Relaxed structures from a DFT study of an As vacancy near the interface of Al2O3 on cation-terminated In0.5Ga0.5As(001)

They can include metastable forms and reference structures, such as a clean host or a free molecule. Learned potentials proposed many of the starting structures, and made any amorphous part.

A periodic cell (Al116As95Ga56H4In56O196, net moment 1 μB), relaxed in HSE06:
523
Lattice="11.849 11.7451 0 -11.849 11.7451 0 0.4268 0.5867 31.418" pbc="T T T"
Ga -2.737 3.192 0.034
In -5.339 5.656 0.027
In -5.204 17.456 0.042
O -3.982 10.584 0.119
O 7.881 10.612 0.137
In -11.3 11.879 0.056
In 0.488 11.859 0.062
Ga -2.75 14.879 0.072
Ga 2.647 15.058 0.232
Ga 2.707 3.386 0.272
In -0.396 6.649 0.272
In -0.477 18.352 0.296
In 6.113 11.745 0.479
In -5.697 11.812 0.452
Ga -8.925 9.163 0.848
Ga -2.873 9.28 0.836
Ga 2.992 9.19 0.883
Ga 8.87 9.233 0.9
As 4.385 4.842 1.523
As 4.382 16.502 1.517
As -1.568 4.74 1.644
As 7.599 13.637 1.564
As -4.204 13.567 1.659
As -1.643 16.478 1.682
As -4.306 7.466 1.753
As 1.565 7.511 1.835
As 10.549 10.742 1.841
As -10.131 13.431 1.827
As 1.664 13.43 1.827
As 1.524 19.227 1.832
As -1.302 10.784 1.88
As 7.358 7.662 2.002
As -7.407 10.629 2.002
As 4.508 10.599 2.135
Ga 9.299 12.473 2.893
In -5.938 15.061 3.033
In 0.115 3.288 3.092
In 0.024 14.983 3.109
In 5.889 15.027 3.104
Ga -2.941 6.085 3.249
Ga 3.143 6.148 3.207
Ga -2.833 12.118 3.22
Ga 3.098 17.839 3.193
Ga -3.047 17.87 3.231
In -5.835 8.968 3.28
In 0.098 9.144 3.317
In 0.11 20.898 3.337
Ga -8.806 12.108 3.393
Ga 3.02 12.116 3.373
In 6.277 9.398 3.816
As -4.208 10.538 4.63
As 1.706 16.351 4.625
As -1.493 1.89 4.718
As -4.32 4.628 4.679
As 1.71 4.677 4.656
As -7.496 7.596 4.729
As -1.536 7.591 4.675
As 4.386 7.713 4.716
As 4.509 13.496 4.739
As -7.366 13.574 4.709
As -1.537 13.589 4.714
As -4.339 16.373 4.697
As -1.523 19.306 4.662
As -10.114 10.544 4.795
As 1.708 10.552 4.8
In 6.146 11.668 5.841
In 0.066 0.288 6.118
In 0.072 6.119 6.123
In 5.913 6.128 6.11
Ga -2.885 9.077 6.144
In -5.808 12.002 6.116
In 0.049 12.051 6.141
In 0.134 17.837 6.122
Ga -2.972 3.208 6.195
Ga 3.032 3.212 6.163
In -5.861 6.131 6.161
Ga -8.79 9.067 6.248
Ga 3.071 14.931 6.16
Ga -2.93 14.971 6.185
Ga 3.022 9.053 6.266
Ga -2.685 20.485 6.431
As 7.538 13.317 7.5
As 1.652 1.738 7.625
As -1.545 4.665 7.612
As 4.375 4.674 7.647
As -4.264 7.617 7.617
As -7.408 10.567 7.639
As -1.531 10.557 7.613
As 4.436 10.576 7.603
As 10.301 10.555 7.595
As -4.257 13.465 7.647
As 1.676 13.484 7.624
As -1.512 16.425 7.62
As 4.404 16.409 7.633
As 1.667 19.325 7.648
As 7.509 7.522 7.7
As 1.619 7.579 7.662
In 6.004 14.86 9.012
In 0.049 3.203 9.094
Ga -2.894 6.14 9.079
Ga 3.01 6.13 9.107
In -5.846 9.076 9.11
In 0.032 9.076 9.097
In 5.948 9.106 9.123
Ga -8.815 12.017 9.086
Ga -2.882 12.001 9.108
Ga 3.049 12.009 9.079
Ga 8.913 12.003 9.092
In -5.862 14.946 9.088
In 0.076 14.939 9.094
Ga -2.869 17.842 9.131
Ga 3.049 17.864 9.11
In 0.057 20.803 9.089
As -4.264 4.635 10.502
As -10.207 10.547 10.539
As 1.649 10.542 10.539
As 1.633 4.684 10.568
As -1.533 7.585 10.576
As 4.399 7.569 10.577
As -4.246 10.53 10.579
As 7.594 10.518 10.579
As -7.458 13.488 10.563
As -1.506 13.464 10.578
As 4.403 13.479 10.554
As 10.318 13.451 10.555
As -4.256 16.402 10.578
As 1.653 16.432 10.564
As -1.518 19.333 10.581
As 4.419 19.322 10.569
Ga 3.011 3.223 12.003
Ga -2.903 9.032 12.041
Ga 2.986 9.04 11.978
Ga 8.948 9.035 12.044
In -5.818 12.046 12.016
In 6.029 12.044 12.022
Ga -2.865 14.955 12.03
Ga 3.029 14.966 11.998
Ga 8.967 14.965 12
In 6.041 17.856 12.038
Ga 2.995 20.782 11.973
In 0.07 6.146 12.079
In 6.029 6.144 12.072
In 0.083 11.991 12.064
In 11.912 11.996 12.057
In 0.089 17.886 12.082
As -7.466 10.513 13.357
As 4.384 10.509 13.361
As 1.633 1.805 13.481
As -1.507 4.641 13.533
As 4.402 4.655 13.486
As -1.541 10.488 13.497
As 10.306 10.49 13.499
As -4.238 13.54 13.495
As 7.612 13.546 13.486
As 1.648 13.552 13.482
As -1.494 16.392 13.543
As 4.411 16.401 13.482
As -4.217 7.56 13.564
As 1.649 7.637 13.553
As -4.211 19.32 13.581
As 1.658 19.386 13.552
Ga -8.788 12.016 14.765
Ga 3.067 12.015 14.769
Ga 3.044 6.119 14.943
In -5.871 9.13 14.872
In 5.977 9.141 14.886
Ga -2.869 12.03 14.901
Ga 8.977 12.038 14.899
Ga 3.053 17.864 14.94
In -5.885 14.944 14.998
In 5.966 14.943 14.997
In 0.071 3.226 15.085
Ga -2.838 6.061 15.07
In -0.047 9.001 15.057
In 0.083 14.967 15.087
Ga -2.832 17.808 15.076
In -0.044 20.747 15.056
As -10.262 10.708 16.224
As 1.587 10.707 16.226
As -4.411 10.754 16.305
As 7.441 10.763 16.31
As -7.34 13.224 16.334
As 4.515 13.223 16.336
As 4.497 7.57 16.377
As 4.499 19.316 16.377
As 1.751 4.702 16.491
As -1.482 13.347 16.484
As 10.364 13.349 16.486
As -4.218 16.288 16.528
As 7.63 16.288 16.529
As 1.761 16.447 16.49
As -1.462 7.442 16.674
As -1.458 19.191 16.675
Ga 2.896 9.058 17.414
Ga 2.898 20.805 17.412
Ga -3.093 9.11 17.497
Ga 8.758 9.113 17.496
Ga -8.774 14.659 17.639
Ga 3.081 14.658 17.639
In -5.438 6.452 17.799
In 6.411 6.453 17.797
In 0.412 0.516 18.014
In 0.413 12.259 18.017
Ga -2.982 14.569 18.004
Ga 8.866 14.571 18.008
O 1.534 8.003 18.166
O 1.536 19.749 18.163
In 0.492 6.197 18.306
In -5.754 12.139 18.284
In 6.096 12.143 18.288
In 0.499 17.942 18.302
O -4.467 8.162 18.395
O 7.383 8.164 18.39
O 1.626 2.132 18.593
O 1.629 13.876 18.59
O -3.996 13.239 18.928
O 7.855 13.241 18.932
O -7.504 15.085 18.95
H -2.213 3.718 19.023
O 4.347 15.083 18.953
H -2.214 15.462 19.021
O -9.006 10.02 19.091
O 2.844 10.017 19.093
O -3.077 10.159 19.118
O 8.773 10.159 19.117
O 3.394 6.027 19.521
O 3.394 17.771 19.52
Al 1.382 8.987 19.6
O -7.484 12.453 19.6
O 4.364 12.452 19.603
Al 1.382 20.734 19.597
O -6.094 10.263 19.675
O 5.757 10.264 19.674
O 0.744 4.634 19.765
Al 4.598 4.842 19.797
Al -4.606 9.3 19.76
Al 7.244 9.3 19.758
O 0.748 16.379 19.761
Al 4.598 16.586 19.799
O -5.763 17.582 19.787
O 6.086 17.581 19.788
O -0.309 9.353 19.854
O -0.184 11.779 19.935
O 11.664 11.78 19.932
O -0.308 21.099 19.853
Al 1.18 2.969 20.08
Al -1.632 10.644 20.129
Al 10.216 10.644 20.128
Al -7.781 10.796 20.146
Al 4.069 10.793 20.147
Al 1.182 14.714 20.076
O -0.031 6.968 20.467
O -0.031 18.713 20.464
Al -7.442 14 20.581
Al 4.409 13.998 20.584
O -0.351 2.509 20.829
Al -3.805 13.227 20.75
Al 8.044 13.227 20.755
O -0.35 14.254 20.819
O -5.542 13.961 20.9
O 6.308 13.96 20.902
Al 3.13 6.817 21.004
O 2.302 8.325 20.956
Al 3.13 18.563 21.002
O 2.301 20.072 20.953
O 2.631 2.942 21.094
O -2.245 12.238 21.114
O 9.604 12.238 21.115
O 2.631 14.686 21.093
Al 0.49 5.524 21.249
O -4.623 8.212 21.194
O 7.226 8.213 21.192
Al 0.491 17.269 21.244
Al -0.805 8.349 21.341
Al -0.805 20.093 21.339
Al -5.619 6.715 21.356
Al 6.231 6.716 21.355
O -2.227 9.536 21.404
O -7.063 15.774 21.38
O 4.786 15.772 21.382
O -2.227 21.282 21.403
O -3.244 14.847 21.495
O 8.605 14.846 21.502
Al -0.392 12.596 21.626
Al 11.457 12.591 21.621
O -8.628 10.632 21.796
O 3.227 10.627 21.798
O -4.468 11.94 21.924
O 7.383 11.94 21.929
Al -1.517 15.035 21.94
Al -5.102 15.439 21.909
Al 6.747 15.436 21.912
Al -1.517 3.291 21.951
O 2.153 5.667 21.993
O 4.588 6.935 21.986
O 2.152 17.413 21.992
O 4.586 18.678 21.984
O -0.854 4.917 22.236
O -7.505 12.948 22.171
O 4.346 12.944 22.173
O -0.852 16.659 22.231
O -4.881 17.189 22.35
Al 3.104 4.091 22.441
O -10.568 12.679 22.384
O 1.285 12.673 22.383
Al 3.101 15.836 22.439
O 6.968 17.187 22.351
O -1.914 7.397 22.472
Al -3.318 8.554 22.49
O 0.378 9.051 22.527
Al 2.194 9.256 22.472
O -1.917 19.14 22.466
Al -3.319 20.299 22.49
O 0.374 20.793 22.529
Al 2.19 21.004 22.468
Al -5.826 12.846 22.61
Al 6.024 12.84 22.618
Al -2.831 11.498 22.802
Al 9.021 11.496 22.804
Al -8.943 12.12 22.814
Al 2.909 12.113 22.817
O -0.946 11.438 23.012
O 10.906 11.437 23.008
O -0.801 14.065 23.244
O -0.805 2.333 23.263
O -5.283 14.446 23.355
O 6.568 14.441 23.358
Al -1.527 6.04 23.496
Al -1.53 17.782 23.486
O 1.645 3.753 23.613
O 2.921 8.106 23.634
O 1.64 15.497 23.609
O 2.92 19.854 23.627
O 4.194 4.768 23.696
O -3.263 9.965 23.657
O 8.589 9.963 23.659
O 4.188 16.511 23.696
Al 1.068 2.069 23.787
Al 3.846 6.57 23.803
O -4.211 7.691 23.831
O 7.637 7.692 23.828
Al -0.003 10.228 23.811
Al 1.077 13.809 23.785
Al 3.838 18.314 23.802
Al -0.008 21.971 23.813
Al -4.526 5.988 24.035
O -2.967 12.91 23.95
O 8.889 12.903 23.958
Al -4.527 17.736 24.035
O 1.83 10.333 24.063
O 1.824 22.079 24.061
O -2.858 5.181 24.239
O -2.859 16.926 24.23
O -0.053 6.364 24.444
O -5.637 12.215 24.376
O 6.218 12.209 24.385
O -9.017 13.038 24.355
O 2.836 13.036 24.355
O -0.065 18.11 24.444
Al -4.472 13.525 24.593
Al 7.383 13.519 24.594
Al 1.228 5.114 24.733
O 5.31 6.816 24.747
Al 1.215 16.859 24.726
O 5.304 18.564 24.738
Al -1.498 13.433 24.9
Al 10.345 13.442 24.92
Al -3.637 8.947 25.089
Al 8.209 8.946 25.092
Al 2.438 8.982 25.095
Al 2.434 20.728 25.087
O 0.275 1.463 25.235
O -0.784 9.563 25.235
O 0.278 13.204 25.228
Al -6.776 16.434 25.247
Al 5.067 16.427 25.244
O -5.011 16.542 25.239
O 6.83 16.544 25.239
O 2.658 17.695 25.246
O -0.791 21.314 25.241
O 2.673 5.946 25.256
O -5.461 9.557 25.393
O 6.389 9.555 25.401
O -2.333 7.572 25.541
O -2.344 19.319 25.55
Al -3.28 4.154 25.715
Al -0.405 7.778 25.702
Al -3.273 15.896 25.704
Al -0.416 19.524 25.704
O -1.574 3.376 25.802
O -1.573 15.111 25.776
Al -6.423 8.172 25.889
Al 5.43 8.168 25.907
Al -5.736 11.239 25.854
Al 6.124 11.238 25.871
Al -8.119 13.233 25.878
Al 3.731 13.226 25.882
O 7.877 14.275 26.047
O -7.195 14.801 25.964
O 4.65 14.798 25.965
O -3.974 14.271 26.052
O 1.283 8.324 26.216
O 3.761 8.771 26.216
O 1.278 20.069 26.206
O 3.758 20.516 26.207
O 1.075 4.319 26.316
O -2.057 12.247 26.273
O 9.784 12.265 26.3
O 1.057 16.068 26.309
O -7.234 11.834 26.539
O 4.622 11.835 26.545
O -3.219 9.705 26.682
O 8.628 9.715 26.683
Al -1.522 10.511 26.694
Al 10.317 10.522 26.701
Al 0.778 1.062 26.838
Al 0.774 12.809 26.836
O 4.57 5.38 26.918
O 4.549 17.127 26.903
Al 2.66 5.125 27.024
Al -2.439 6.67 27.047
Al 2.638 16.867 27.017
Al -0.385 3.679 27.099
O -0.677 6.581 27.053
O -5.258 7.49 27.085
O 6.608 7.483 27.085
O 0.284 11.19 27.06
O 2.429 13.245 27.117
O -9.419 13.25 27.118
Al -0.405 15.428 27.092
O -0.683 18.348 27.067
Al -2.447 18.42 27.061
O 0.281 22.936 27.066
O -3.116 5.074 27.245
O -4.865 12.062 27.203
O 6.99 12.07 27.225
O -3.08 16.801 27.241
Al -3.346 13.023 27.355
Al 8.492 13.062 27.388
Al 2.64 8.114 27.604
Al 2.629 19.854 27.587
Al -6.954 15.429 27.732
Al 4.869 15.431 27.731
O -0.258 2.08 27.876
O -0.256 13.832 27.87
O 1.954 6.471 27.985
Al -4.189 8.849 28.023
Al 7.653 8.864 28.026
O 1.943 18.216 27.982
Al 5.648 6.344 28.143
Al 5.61 18.099 28.125
O 3.141 3.827 28.209
O -0.991 9.468 28.209
O 3.122 15.572 28.202
O -1.007 21.233 28.234
Al -6.402 12.134 28.348
Al 0.295 6.224 28.448
O 4.199 7.578 28.409
O -5.756 9.724 28.444
O 6.077 9.718 28.431
Al 5.444 12.135 28.359
O 4.189 19.329 28.4
O -2.955 7.481 28.455
O -6.906 13.859 28.467
O 4.935 13.863 28.471
O -2.986 14.408 28.498
O 8.75 14.459 28.528
O -5.531 16.362 28.453
O 6.265 16.392 28.476
Al 0.284 17.979 28.463
O -2.963 19.239 28.468
Al 0.398 10.433 28.615
Al 0.404 22.168 28.613
O -0.057 4.512 28.69
O 1.994 9.548 28.704
Al -8.732 13.723 28.747
Al -3.786 15.955 28.696
Al 8.004 16.01 28.709
O -0.08 16.264 28.686
O 1.997 21.288 28.676
O -2.587 12.056 28.823
Al 3.106 13.714 28.752
O 9.275 12.112 28.859
O -8.104 11.918 29.139
O 3.742 11.919 29.14
Al 10.653 13.135 29.249
Al -1.267 13.169 29.215
Al -1.83 8.489 29.449
Al -6.628 8.581 29.42
Al 5.227 8.574 29.432
O -3.383 9.514 29.504
O 8.457 9.548 29.5
Al -1.853 20.248 29.472
O -0.379 7.201 29.682
Al -8.787 10.487 29.749
O -0.063 11.784 29.719
O -0.37 18.984 29.692
O -0.035 23.516 29.736
O -5.657 7.127 29.751
O 6.207 7.123 29.756
Al 3.065 10.494 29.779
Al -3.764 11.166 29.773
Al 8.101 11.201 29.792
O 6.532 12.043 29.846
O -5.31 12.051 29.829
O 1.751 2.143 29.906
O 1.749 13.892 29.915
Al 0.681 3.555 30.022
Al 0.65 15.285 30.01
O -3.522 4.808 30.419
O -3.444 16.464 30.379
O -0.931 2.7 30.554
O -7.646 9.387 30.579
O 4.224 9.403 30.594
O -0.939 14.424 30.561
H -7.699 15.026 30.717
H 4.142 15.019 30.694
O 1.513 4.659 31.085
O 1.481 16.4 31.067
O -1.389 8.81 31.177
O -9.678 10.784 31.235
O -1.496 20.5 31.234
O 2.219 10.822 31.282
